Relaxed structures from a DFT study of interstitial H next to interstitial O in Si3N4 (P63/m)

They can include metastable forms and reference structures, such as a clean host or a free molecule. Learned potentials proposed many of the starting structures, and made any amorphous part.

A periodic cell (HN96OSi72, charge -3), relaxed in HSE06:
170
Lattice="0 -13.173 0 11.4082 -6.5865 0 -3.8027 6.5865 11.6245" pbc="T T T"
N 5.66 -12.864 0.537
N 3.738 -2.222 0.63
N 8.622 -15.362 0.729
Si 10.02 -14.352 0.734
N 8.963 -11.201 0.716
Si 7.375 -10.474 0.724
N 0.011 -8.788 0.739
N 7.616 -8.753 0.722
N 4.828 -8.746 0.722
Si 1.61 -8.128 0.737
Si 9.204 -8.101 0.722
Si 6.226 -7.728 0.725
N 1.41 -6.397 0.719
N 9.041 -6.377 0.732
N 5.163 -4.639 0.715
Si 3.583 -3.911 0.702
N 0.983 -2.291 0.693
Si 2.335 -1.206 0.732
Si 5.301 -14.551 0.841
N 1.433 -11.195 0.776
Si -0.148 -10.522 0.758
N 1.975 -13.479 2.141
N 3.873 -11.031 2.086
N 10.384 -17.568 2.185
Si 7.797 -15.864 2.179
N 6.233 -15.224 2.18
O 4.436 -13.7 2.164
N 9.968 -13.387 2.178
Si 5.242 -12.167 2.169
Si 9.784 -11.667 2.179
N 6.588 -10.939 2.181
Si 4.043 -9.334 2.169
N 2.458 -8.569 2.182
N 10.03 -8.562 2.179
N 6.196 -6.786 2.18
Si 1.377 -5.442 2.171
Si 9 -5.429 2.184
Si 6.005 -5.056 2.173
N -0.027 -4.429 2.171
N 2.777 -4.42 2.167
N 7.612 -4.415 2.181
Si 0.192 -2.713 2.175
Si 2.284 -11.762 2.33
Si 5.297 -14.539 3.511
N 8.616 -15.36 3.633
Si 9.997 -14.323 3.636
H 3.127 -12.308 3.612
N 8.968 -11.203 3.646
N 1.337 -11.091 3.639
Si -0.23 -10.456 3.636
Si 7.381 -10.475 3.637
N 4.826 -8.766 3.632
N 7.619 -8.754 3.639
N -0.017 -8.743 3.634
Si 1.602 -8.125 3.627
Si 9.206 -8.098 3.637
Si 6.222 -7.739 3.63
N 1.41 -6.393 3.621
N 9.035 -6.374 3.64
N 5.154 -4.635 3.625
Si 3.577 -3.895 3.633
N 0.987 -2.278 3.645
Si 2.34 -1.175 3.622
N 3.738 -2.206 3.716
N 5.63 -12.847 3.815
Si 2.306 -11.728 4.932
Si 4.029 -9.26 5.099
N 2.443 -8.542 5.088
N -1.44 -6.797 5.096
N 6.198 -6.784 5.087
Si 1.378 -5.452 5.076
Si 8.986 -5.406 5.081
Si -1.613 -5.076 5.101
Si 6.005 -5.054 5.072
N -0.017 -4.429 5.101
N 2.779 -4.442 5.085
N 7.595 -4.383 5.078
Si 0.199 -2.717 5.1
Si 7.751 -2.647 5.067
N -1.372 -1.973 5.098
N 6.17 -1.99 5.056
N 2.24 -0.287 5.131
N -1.031 2.198 5.085
Si 5.297 -11.944 5.16
N 3.867 -10.956 5.17
N 6.619 -10.837 5.158
N 8.604 -15.344 6.523
N 1.421 -11.209 6.481
Si -0.159 -10.523 6.514
N 0 -8.791 6.529
Si 1.594 -8.121 6.541
Si 9.22 -8.079 6.549
Si -1.389 -7.76 6.539
Si 6.228 -7.718 6.549
N 1.407 -6.394 6.529
N 9.035 -6.36 6.531
N 5.173 -4.621 6.536
Si 3.59 -3.898 6.519
Si 5.391 -1.504 6.503
N 5.257 -12.943 6.588
N 8.989 -11.19 6.57
Si 7.429 -10.434 6.59
N 4.822 -8.722 6.559
N 7.631 -8.725 6.592
N 1.008 -2.242 6.561
N 3.793 -2.186 6.558
Si 2.381 -1.184 6.557
Si 2.216 1.529 7.945
Si 5.203 -11.994 8.02
N 3.815 -10.97 8.018
N 6.604 -10.962 8.027
Si 4.009 -9.252 8.003
N 2.422 -8.563 7.997
N -1.425 -6.805 7.996
N 6.2 -6.78 8.009
Si 1.397 -5.436 7.97
Si -1.587 -5.079 8.019
Si 6.017 -5.058 7.987
N 0.003 -4.41 8.001
N 2.788 -4.392 7.972
N 7.612 -4.388 7.98
Si 0.21 -2.699 8.011
Si 7.809 -2.668 7.974
N -1.364 -1.968 8.001
N 6.23 -1.965 7.98
N 2.376 -0.202 7.989
Si -2.407 1.167 7.984
N -0.996 2.168 7.974
N -0.006 -8.782 9.417
N 1.448 -6.375 9.403
N 5.176 -4.606 9.433
Si 3.612 -3.849 9.405
N 1.024 -2.167 9.445
N 3.822 -2.142 9.406
Si 5.411 -1.491 9.43
Si 2.421 -1.134 9.441
N -2.394 0.198 9.427
N 1.383 1.968 9.422
Si -0.2 2.673 9.432
N -2.79 4.393 9.436
Si 7.419 -10.498 9.483
N 7.61 -8.778 9.469
N 4.806 -8.749 9.46
Si 1.597 -8.109 9.476
Si -1.385 -7.751 9.457
Si 6.217 -7.747 9.456
N -2.407 -4.616 9.475
Si -2.205 -1.524 9.452
N 5.246 0.231 9.468
Si 1.487 -5.38 10.829
N 2.791 -4.248 10.834
Si 5.2 -11.994 10.919
N 3.811 -10.969 10.908
N 6.617 -10.999 10.929
Si 3.958 -9.235 10.917
N 2.371 -8.594 10.925
N -1.434 -6.807 10.91
N 6.184 -6.804 10.907
Si 5.99 -5.082 10.894
N 0.036 -4.405 10.863
N 7.587 -4.432 10.865
Si 0.232 -2.692 10.903
Si 7.794 -2.721 10.873
N -1.359 -1.973 10.897
N 6.227 -1.976 10.884
N 2.4 -0.192 10.893
Si -2.424 1.135 10.887
Si 2.215 1.539 10.886
N -1.018 2.136 10.869
Si -1.563 -5.072 10.953

A periodic cell (HN96OSi72, charge -2, net moment 1 μB), relaxed in HSE06:
170
Lattice="0 -13.173 0 11.4082 -6.5865 0 -3.8027 6.5865 11.6245" pbc="T T T"
N 8.618 -15.357 0.729
Si 5.461 -14.69 0.73
Si 10.086 -14.428 0.734
N 5.249 -12.969 0.733
O -0.049 -12.8 0.719
N 8.993 -11.219 0.723
Si -0.13 -10.898 0.748
Si 7.422 -10.498 0.725
N 0.001 -8.924 0.733
N 7.611 -8.787 0.722
N 4.837 -8.721 0.719
Si 1.554 -8.215 0.732
Si 9.194 -8.079 0.724
Si 6.25 -7.723 0.718
N 1.392 -6.439 0.723
N 8.833 -6.379 0.724
N 5.179 -4.68 0.706
Si 3.608 -3.953 0.717
N 3.955 -2.297 0.736
N 0.92 -2.18 0.71
Si 1.29 -0.481 0.703
N 1.617 -11.024 0.789
H 3.223 -1.679 1.036
N 2.232 -13.375 2.13
N 10.307 -17.556 2.208
Si 7.836 -15.849 2.189
N 6.277 -15.112 2.199
N 9.994 -13.406 2.169
Si 5.232 -12.008 2.183
Si 9.817 -11.689 2.173
N 6.642 -11.008 2.18
N 3.911 -10.933 2.174
Si 4.037 -9.229 2.178
N 10.005 -8.569 2.187
N 2.453 -8.532 2.196
N 6.201 -6.793 2.188
Si 1.381 -5.47 2.165
Si 8.943 -5.434 2.182
Si 6.002 -5.073 2.175
N -0.003 -4.425 2.168
N 2.775 -4.43 2.165
N 7.576 -4.381 2.201
Si 0.175 -2.713 2.178
Si 2.34 -11.643 2.374
Si 5.393 -14.685 3.626
Si 10.013 -14.303 3.647
N 5.241 -12.961 3.635
N 8.997 -11.214 3.636
N 1.296 -11.055 3.634
Si 7.416 -10.501 3.638
Si -0.286 -10.43 3.622
N 7.606 -8.785 3.646
N 4.829 -8.735 3.645
Si 1.591 -8.115 3.636
Si 9.19 -8.102 3.637
Si 6.232 -7.736 3.64
N 1.411 -6.383 3.638
N 8.981 -6.386 3.643
N 5.157 -4.612 3.626
Si 3.574 -3.889 3.613
N 1.01 -2.21 3.615
N 3.79 -2.17 3.598
Si 2.386 -1.123 3.58
N 8.628 -15.345 3.653
N -0.022 -8.728 3.656
Si 2.26 -11.694 4.919
Si 5.191 -12.003 5.082
N 3.836 -10.952 5.119
N 6.61 -11 5.089
Si 4.017 -9.251 5.093
N 2.438 -8.534 5.094
N -1.427 -6.784 5.113
N 6.202 -6.781 5.091
Si 1.382 -5.434 5.083
Si 8.975 -5.422 5.087
Si -1.589 -5.065 5.101
Si 6.001 -5.058 5.079
N 0 -4.396 5.088
N 2.781 -4.404 5.079
N 7.59 -4.385 5.091
Si 0.214 -2.681 5.078
Si 7.811 -2.67 5.094
N -1.371 -1.967 5.085
N 6.219 -1.976 5.086
N 2.334 -0.256 5.087
N -1.058 2.207 5.091
N 8.613 -15.338 6.549
N 5.22 -12.966 6.534
N 1.398 -11.221 6.475
Si -0.178 -10.516 6.517
Si 7.4 -10.494 6.547
N 7.609 -8.776 6.537
N 4.822 -8.738 6.548
Si 1.59 -8.111 6.541
Si 9.202 -8.102 6.538
Si 6.229 -7.733 6.543
N 1.406 -6.381 6.541
N 9.015 -6.377 6.537
N 5.171 -4.619 6.541
Si 3.586 -3.911 6.535
N 1.015 -2.21 6.542
N 3.797 -2.199 6.537
Si 5.385 -1.517 6.534
Si 2.4 -1.168 6.531
N 8.987 -11.192 6.552
N -0.001 -8.784 6.552
Si -1.382 -7.742 6.567
Si 2.203 1.524 7.937
Si 5.183 -12.015 7.988
N 3.803 -10.976 7.988
N 6.594 -11 7.995
Si 4.012 -9.261 7.992
N 2.422 -8.558 7.998
N -1.431 -6.794 8.026
N 6.205 -6.788 7.995
Si 1.377 -5.438 7.997
Si -1.6 -5.063 8.016
Si 6.02 -5.068 7.991
N -0.002 -4.402 7.994
N 2.786 -4.423 7.992
N 7.609 -4.391 7.989
Si 0.208 -2.688 7.991
Si 7.812 -2.673 7.997
N -1.366 -1.964 7.984
N 6.222 -1.977 7.988
N 2.392 -0.207 7.975
Si -2.41 1.159 7.991
N -1.008 2.178 7.982
N 4.83 -8.762 9.435
N 7.611 -8.772 9.428
Si 6.232 -7.746 9.447
N 5.183 -4.638 9.447
Si 3.602 -3.922 9.442
N 1.024 -2.168 9.429
N 3.795 -2.208 9.425
Si -2.202 -1.529 9.444
Si 5.379 -1.523 9.436
Si 2.425 -1.153 9.423
N -2.387 0.197 9.433
N 5.19 0.195 9.432
N 1.372 1.976 9.417
Si -0.217 2.681 9.444
Si 7.39 -10.484 9.462
N -0.021 -8.767 9.474
Si 1.583 -8.115 9.455
Si -1.418 -7.725 9.514
N 1.411 -6.387 9.451
N -2.401 -4.532 9.455
N -2.803 4.391 9.461
Si 5.163 -12.022 10.89
N 3.792 -10.972 10.874
N 6.55 -10.989 10.867
Si 4.035 -9.267 10.895
N 2.461 -8.546 10.886
N 6.208 -6.832 10.914
N -1.555 -6.711 10.899
Si 1.415 -5.438 10.906
Si 6.014 -5.115 10.904
Si -1.524 -4.966 10.915
N 0.078 -4.368 10.862
N 2.819 -4.424 10.9
N 7.601 -4.434 10.893
Si 7.769 -2.724 10.889
Si 0.236 -2.65 10.896
N -1.354 -1.967 10.886
N 6.195 -1.991 10.884
N 2.4 -0.21 10.87
Si -2.418 1.113 10.905
Si 2.212 1.512 10.868
N -1.021 2.147 10.893

A periodic cell (HN96OSi72, charge -1), relaxed in HSE06:
170
Lattice="0 -13.173 0 11.4082 -6.5865 0 -3.8027 6.5865 11.6245" pbc="T T T"
H 3.214 -1.685 0.498
N 8.623 -15.363 0.731
Si 5.466 -14.694 0.726
Si 10.08 -14.421 0.731
Si 1.302 -13.646 0.732
N 5.236 -12.973 0.723
O -0.024 -12.783 0.724
N 8.988 -11.232 0.727
N 1.593 -10.974 0.726
Si -0.161 -10.839 0.727
Si 7.418 -10.505 0.725
N -0.003 -8.922 0.728
N 7.611 -8.794 0.723
N 4.839 -8.746 0.724
Si 1.556 -8.209 0.727
Si 9.193 -8.085 0.725
Si 6.249 -7.734 0.722
N 1.392 -6.443 0.727
N 8.848 -6.38 0.726
N 5.183 -4.684 0.73
Si 3.611 -3.964 0.727
N 3.965 -2.309 0.718
N 0.938 -2.168 0.724
N 10.344 -17.57 2.223
Si 7.839 -15.856 2.19
N 6.27 -15.127 2.195
N 10.014 -13.417 2.175
N 2.254 -13.292 2.168
Si 5.218 -12.026 2.176
Si 9.817 -11.699 2.174
Si 2.277 -11.553 2.209
N 3.876 -10.956 2.212
N 6.618 -11.012 2.177
Si 4.039 -9.236 2.183
N 2.45 -8.551 2.194
N 10.005 -8.576 2.185
N 6.2 -6.804 2.193
Si 1.381 -5.473 2.169
Si 8.962 -5.441 2.187
Si 6.014 -5.081 2.188
N -0.002 -4.428 2.172
N 2.778 -4.441 2.173
N 7.592 -4.39 2.204
Si 0.174 -2.717 2.178
Si 5.387 -14.698 3.622
Si 10.035 -14.331 3.645
N 5.208 -12.971 3.629
N 8.987 -11.226 3.629
N 1.396 -11.118 3.645
Si -0.223 -10.479 3.632
Si 7.407 -10.51 3.632
N 4.829 -8.752 3.648
N 7.604 -8.795 3.645
Si 1.601 -8.115 3.639
Si 9.188 -8.112 3.636
Si 6.233 -7.743 3.643
N 1.412 -6.39 3.641
N 8.991 -6.392 3.645
N 5.167 -4.609 3.634
Si 3.577 -3.9 3.617
N 1.006 -2.193 3.609
N 3.782 -2.177 3.6
Si 2.387 -1.134 3.563
N 8.635 -15.351 3.651
N 0.006 -8.771 3.657
N 2.373 -0.199 5.05
Si 5.181 -12.02 5.081
Si 2.204 -11.641 5.083
N 3.803 -10.977 5.094
N 6.59 -11.006 5.082
Si 4.016 -9.26 5.092
N 2.436 -8.55 5.099
N -1.407 -6.793 5.103
N 6.199 -6.786 5.092
Si 1.382 -5.433 5.082
Si 8.985 -5.431 5.088
Si -1.587 -5.072 5.087
Si 6.01 -5.06 5.086
N 0.002 -4.392 5.081
N 2.781 -4.404 5.08
N 7.603 -4.388 5.095
Si 0.212 -2.676 5.073
Si 7.816 -2.672 5.091
N -1.374 -1.972 5.084
N 6.224 -1.975 5.081
N -1.017 2.175 5.094
N 8.62 -15.343 6.548
N 5.209 -12.969 6.534
N 1.371 -11.198 6.541
N 8.982 -11.2 6.534
Si -0.215 -10.494 6.546
Si 7.395 -10.5 6.536
N 4.824 -8.761 6.543
N 7.607 -8.783 6.534
Si 1.591 -8.105 6.545
Si 9.2 -8.105 6.536
Si 6.227 -7.74 6.542
N 1.409 -6.379 6.54
N 9.017 -6.379 6.542
N 5.174 -4.613 6.541
Si 3.588 -3.907 6.533
N 1.023 -2.174 6.523
N 3.798 -2.19 6.523
Si 5.391 -1.521 6.533
Si 2.419 -1.144 6.508
N -0.003 -8.777 6.559
Si -1.384 -7.735 6.564
Si 5.182 -12.019 7.989
N 3.801 -10.976 7.989
N 6.591 -11.005 7.986
Si 4.014 -9.26 7.995
N 2.423 -8.559 7.998
N -1.429 -6.786 8.022
N 6.199 -6.791 7.991
Si 1.379 -5.431 7.991
Si -1.596 -5.055 7.994
Si 6.016 -5.07 7.992
N 0.002 -4.388 7.979
N 2.787 -4.415 7.989
N 7.605 -4.391 7.994
Si 0.217 -2.672 7.979
Si 7.814 -2.675 7.998
N -1.364 -1.963 7.98
N 6.226 -1.974 7.986
N 2.393 -0.2 7.971
Si -2.42 1.155 7.998
Si 2.206 1.526 7.992
N -1.023 2.187 8.002
Si 7.384 -10.482 9.448
N 4.839 -8.769 9.433
N 7.615 -8.773 9.425
Si 6.235 -7.746 9.445
N 1.406 -6.381 9.443
N 5.183 -4.638 9.449
N -2.406 -4.539 9.435
Si 3.603 -3.921 9.441
N 1.027 -2.165 9.424
N 3.8 -2.206 9.423
Si -2.199 -1.528 9.44
Si 5.384 -1.525 9.437
Si 2.43 -1.154 9.423
N -2.39 0.197 9.439
N 5.187 0.194 9.433
N 1.365 1.979 9.446
N -0.02 -8.758 9.484
Si 1.589 -8.108 9.455
Si -1.419 -7.719 9.505
Si -0.225 2.689 9.464
N -2.801 4.397 9.462
Si 5.158 -12.026 10.89
N 3.789 -10.974 10.879
N 6.54 -10.983 10.856
Si 4.039 -9.267 10.893
N 2.479 -8.526 10.88
N 6.212 -6.83 10.912
N -1.542 -6.715 10.914
Si 1.418 -5.438 10.897
Si 6.013 -5.112 10.905
Si -1.523 -4.97 10.871
N 0.074 -4.37 10.863
N 2.816 -4.423 10.896
N 7.602 -4.426 10.903
Si 7.776 -2.715 10.895
Si 0.237 -2.649 10.89
N -1.351 -1.965 10.884
N 6.2 -1.989 10.887
N 2.396 -0.215 10.877
Si -2.423 1.115 10.91
Si 2.211 1.508 10.893
N -1.028 2.151 10.907

A periodic cell (HN96OSi72, charge +1), relaxed in HSE06:
170
Lattice="0 -13.173 0 11.4082 -6.5865 0 -3.8027 6.5865 11.6245" pbc="T T T"
N 8.626 -15.345 0.728
Si 10.032 -14.326 0.732
N 5.208 -12.964 0.735
N 1.37 -11.206 0.728
N 8.975 -11.207 0.724
Si -0.211 -10.497 0.73
Si 7.391 -10.498 0.727
N 0.001 -8.781 0.727
N 4.825 -8.76 0.724
N 7.604 -8.781 0.723
Si 1.592 -8.104 0.72
Si 9.197 -8.109 0.728
Si 6.226 -7.738 0.726
N 1.406 -6.38 0.722
N 9.015 -6.382 0.727
N 5.183 -4.608 0.723
Si 3.594 -3.912 0.726
N 1.022 -2.179 0.726
N 3.807 -2.194 0.717
Si 2.42 -1.155 0.729
Si 5.395 -14.686 0.751
N 10.388 -17.58 2.182
Si 7.821 -15.849 2.185
N 6.236 -15.143 2.189
N 2.395 -13.378 2.18
N 10 -13.378 2.182
Si 5.183 -12.016 2.188
Si 2.211 -11.653 2.18
Si 9.815 -11.651 2.179
N 3.802 -10.976 2.184
N 6.584 -10.995 2.18
Si 4.018 -9.262 2.173
N 2.432 -8.555 2.169
N 10.033 -8.557 2.179
N 6.197 -6.788 2.177
Si 1.379 -5.427 2.171
Si 8.987 -5.432 2.18
Si 6.015 -5.064 2.18
N -0.002 -4.389 2.175
N 2.785 -4.41 2.176
N 7.607 -4.39 2.176
Si 0.21 -2.674 2.179
N 8.63 -15.352 3.635
Si 5.395 -14.696 3.64
Si 10.029 -14.327 3.634
N 5.212 -12.971 3.637
N 1.378 -11.199 3.635
N 8.976 -11.206 3.631
Si -0.209 -10.498 3.633
Si 7.394 -10.497 3.631
N 0.006 -8.78 3.643
N 4.825 -8.762 3.626
N 7.605 -8.781 3.634
Si 1.596 -8.1 3.61
Si 9.197 -8.105 3.631
Si 6.228 -7.739 3.628
N 1.406 -6.377 3.624
N 9.013 -6.38 3.632
N 5.176 -4.615 3.632
Si 3.59 -3.912 3.631
N 1.02 -2.174 3.63
N 3.803 -2.196 3.633
Si 2.421 -1.154 3.632
Si 5.19 -12.024 5.086
Si 2.215 -11.655 5.082
N 3.806 -10.983 5.09
N 6.587 -10.999 5.085
Si 4.03 -9.274 5.072
N 2.444 -8.544 5.075
N -1.409 -6.795 5.088
N 6.192 -6.792 5.085
Si 1.364 -5.414 5.067
Si 8.984 -5.433 5.084
Si -1.599 -5.067 5.085
Si 6.01 -5.064 5.086
N -0.013 -4.381 5.076
N 2.779 -4.414 5.084
N 7.604 -4.393 5.087
Si 0.208 -2.668 5.08
Si 7.82 -2.679 5.086
N -1.373 -1.963 5.083
N 6.234 -1.975 5.089
N 2.389 -0.204 5.088
N -1.015 2.174 5.088
Si 1.545 -8.062 6.449
N 8.633 -15.357 6.541
N 5.218 -12.977 6.539
N 1.394 -11.176 6.546
N 8.971 -11.211 6.541
Si -0.212 -10.512 6.539
Si 7.393 -10.496 6.535
N 4.875 -8.818 6.521
N 7.619 -8.783 6.542
Si 9.208 -8.105 6.537
Si -1.388 -7.736 6.542
Si 6.251 -7.739 6.531
N 1.337 -6.366 6.518
N 9.013 -6.382 6.537
N 5.17 -4.62 6.542
Si 3.582 -3.913 6.539
N 1.018 -2.179 6.534
N 3.803 -2.199 6.537
Si 5.396 -1.532 6.539
Si 2.42 -1.164 6.533
N 0.011 -8.79 6.564
Si 5.199 -12.05 7.993
N 3.795 -11.011 7.996
N 6.565 -10.979 7.995
Si 4.159 -9.364 7.975
N 2.575 -8.325 7.999
O 3.334 -7.087 7.95
N -1.413 -6.793 7.993
N 6.213 -6.795 7.995
Si 1.367 -5.425 7.991
Si -1.596 -5.066 7.991
Si 6.016 -5.062 7.988
N -0.01 -4.388 7.993
N 2.755 -4.384 7.992
N 7.606 -4.392 7.992
Si 0.216 -2.676 7.989
Si 7.818 -2.678 7.992
N -1.365 -1.965 7.989
N 6.232 -1.977 7.994
N 2.385 -0.218 7.991
Si -2.427 1.149 7.989
Si 2.198 1.49 7.991
N -1.014 2.164 7.991
H 3.907 -7.123 8.738
Si 7.399 -10.506 9.449
N -0.003 -8.792 9.425
N 4.842 -8.754 9.444
N 7.627 -8.793 9.445
Si -1.397 -7.735 9.444
N -2.434 -4.629 9.444
N 5.159 -4.639 9.44
Si 3.579 -3.907 9.443
N 1.02 -2.178 9.446
N 3.804 -2.196 9.447
Si -2.194 -1.52 9.441
Si 5.397 -1.53 9.449
Si 2.421 -1.162 9.449
N -2.399 0.203 9.442
N 5.219 0.198 9.45
N 1.392 2.001 9.437
Si -0.216 2.658 9.444
N -2.782 4.405 9.446
Si 1.527 -8.067 9.533
Si 6.281 -7.737 9.452
N 1.34 -6.368 9.467
Si 5.189 -12.022 10.902
N 3.808 -10.975 10.887
N 6.583 -10.992 10.899
Si 4.024 -9.267 10.909
N 2.438 -8.54 10.907
N -1.41 -6.795 10.898
N 6.2 -6.793 10.898
Si 1.362 -5.413 10.917
Si -1.598 -5.068 10.901
Si 6.01 -5.065 10.898
N -0.013 -4.381 10.908
N 2.777 -4.414 10.898
N 7.602 -4.392 10.892
Si 0.21 -2.668 10.899
Si 7.816 -2.678 10.901
N -1.371 -1.963 10.896
N 6.231 -1.976 10.9
N 2.391 -0.2 10.893
Si -2.426 1.153 10.895
Si 2.216 1.522 10.899
N -1.016 2.17 10.895

A periodic cell (HN96OSi72, net moment 1 μB), relaxed in HSE06:
170
Lattice="0 -13.173 0 11.4082 -6.5865 0 -3.8027 6.5865 11.6245" pbc="T T T"
N 8.624 -15.352 0.731
Si 5.398 -14.698 0.731
Si 10.029 -14.333 0.728
N 5.215 -12.972 0.724
N 1.377 -11.205 0.726
N 8.977 -11.209 0.722
Si -0.21 -10.504 0.726
Si 7.393 -10.502 0.724
N 0.001 -8.787 0.727
N 4.825 -8.767 0.725
N 7.604 -8.786 0.724
Si 1.593 -8.112 0.726
Si 9.195 -8.11 0.726
Si 6.225 -7.743 0.726
N 1.406 -6.386 0.726
N 9.013 -6.386 0.726
N 5.175 -4.617 0.729
Si 3.59 -3.915 0.729
N 1.019 -2.18 0.724
N 3.805 -2.199 0.725
Si 2.422 -1.159 0.726
N 10.388 -17.588 2.179
Si 7.818 -15.853 2.183
N 6.232 -15.148 2.182
N 2.394 -13.382 2.178
N 9.999 -13.382 2.179
Si 5.183 -12.023 2.179
Si 2.212 -11.656 2.179
Si 9.816 -11.656 2.177
N 3.803 -10.982 2.175
N 6.587 -11.003 2.177
Si 4.016 -9.266 2.176
N 2.431 -8.56 2.178
N 10.033 -8.561 2.177
N 6.195 -6.794 2.179
Si 1.379 -5.436 2.178
Si 8.985 -5.436 2.179
Si 6.012 -5.069 2.182
N -0.001 -4.395 2.175
N 2.782 -4.415 2.181
N 7.604 -4.395 2.182
Si 0.211 -2.679 2.178
N 8.626 -15.353 3.635
Si 5.393 -14.698 3.634
Si 10.028 -14.331 3.633
N 5.21 -12.973 3.63
N 1.373 -11.205 3.63
N 8.981 -11.204 3.628
Si -0.212 -10.501 3.631
Si 7.395 -10.503 3.63
N 0.003 -8.784 3.634
N 4.823 -8.768 3.627
N 7.605 -8.787 3.63
Si 1.597 -8.109 3.631
Si 9.197 -8.111 3.631
Si 6.225 -7.745 3.631
N 1.407 -6.385 3.631
N 9.013 -6.385 3.631
N 5.175 -4.621 3.634
Si 3.589 -3.917 3.636
N 1.021 -2.179 3.629
N 3.802 -2.201 3.633
Si 2.422 -1.158 3.632
Si 5.183 -12.023 5.084
Si 2.209 -11.656 5.083
N 3.799 -10.987 5.074
N 6.592 -11.012 5.081
Si 4.026 -9.276 5.083
N 2.437 -8.554 5.089
N -1.415 -6.794 5.083
N 6.201 -6.795 5.084
Si 1.372 -5.433 5.082
Si 8.984 -5.436 5.084
Si -1.593 -5.067 5.083
Si 6.011 -5.07 5.088
N -0.003 -4.388 5.079
N 2.781 -4.418 5.089
N 7.604 -4.394 5.087
Si 0.214 -2.673 5.083
Si 7.814 -2.678 5.087
N -1.369 -1.969 5.081
N 6.23 -1.969 5.087
N 2.389 -0.207 5.083
N -1.02 2.17 5.083
N 8.618 -15.35 6.539
N 5.204 -12.963 6.542
N 1.376 -11.198 6.537
N 8.982 -11.208 6.536
Si -0.215 -10.507 6.537
Si 7.395 -10.504 6.535
N -0.014 -8.79 6.533
N 4.882 -8.829 6.511
N 7.624 -8.792 6.532
Si 1.565 -8.103 6.517
Si 9.208 -8.11 6.537
Si 6.247 -7.753 6.532
Si -1.39 -7.741 6.537
N 1.356 -6.385 6.53
N 9.02 -6.385 6.536
N 5.178 -4.615 6.542
Si 3.587 -3.911 6.542
N 1.021 -2.173 6.536
N 3.802 -2.194 6.537
Si 5.391 -1.515 6.539
Si 2.423 -1.15 6.539
O 3.763 -6.987 7.897
Si 5.174 -11.998 7.99
N 6.597 -11.006 7.991
N 3.807 -10.938 7.993
Si 4.041 -9.191 7.987
N 2.36 -8.623 7.998
N -1.416 -6.796 7.993
N 6.284 -6.801 7.993
Si 1.375 -5.433 7.982
Si -1.594 -5.07 7.99
Si 6.019 -5.078 7.987
N -0.004 -4.394 7.994
N 2.749 -4.366 7.993
N 7.604 -4.391 7.993
Si 0.22 -2.679 7.99
Si 7.809 -2.676 7.99
N -1.363 -1.969 7.99
N 6.227 -1.968 7.992
N 2.399 -0.192 7.99
Si -2.428 1.147 7.991
Si 2.226 1.54 7.991
N -1.022 2.167 7.991
H 3.633 -6.674 8.801
Si 7.398 -10.509 9.445
Si -1.401 -7.741 9.445
N 1.409 -6.391 9.444
N -2.425 -4.625 9.445
N 5.158 -4.64 9.437
Si 3.582 -3.893 9.44
N 1.023 -2.173 9.444
N 3.805 -2.185 9.447
Si -2.196 -1.525 9.444
Si 5.396 -1.509 9.443
Si 2.422 -1.145 9.442
N -2.389 0.2 9.446
N 5.206 0.213 9.441
N 1.375 1.978 9.446
Si -0.22 2.66 9.446
N -2.796 4.41 9.445
N -0.027 -8.793 9.453
N 4.869 -8.804 9.47
N 7.628 -8.797 9.451
Si 1.549 -8.124 9.471
Si 6.259 -7.755 9.45
Si 5.183 -12.022 10.898
N 3.8 -10.986 10.907
N 6.591 -11.008 10.9
Si 4.025 -9.276 10.901
N 2.433 -8.56 10.896
N -1.41 -6.794 10.898
N 6.202 -6.797 10.898
Si 1.378 -5.433 10.899
Si -1.591 -5.068 10.898
Si 6.009 -5.073 10.894
N 0.001 -4.393 10.896
N 2.783 -4.414 10.893
N 7.6 -4.395 10.893
Si 0.216 -2.676 10.896
Si 7.811 -2.679 10.898
N -1.367 -1.971 10.9
N 6.227 -1.971 10.896
N 2.388 -0.205 10.899
Si -2.427 1.149 10.898
Si 2.208 1.519 10.9
N -1.023 2.168 10.901
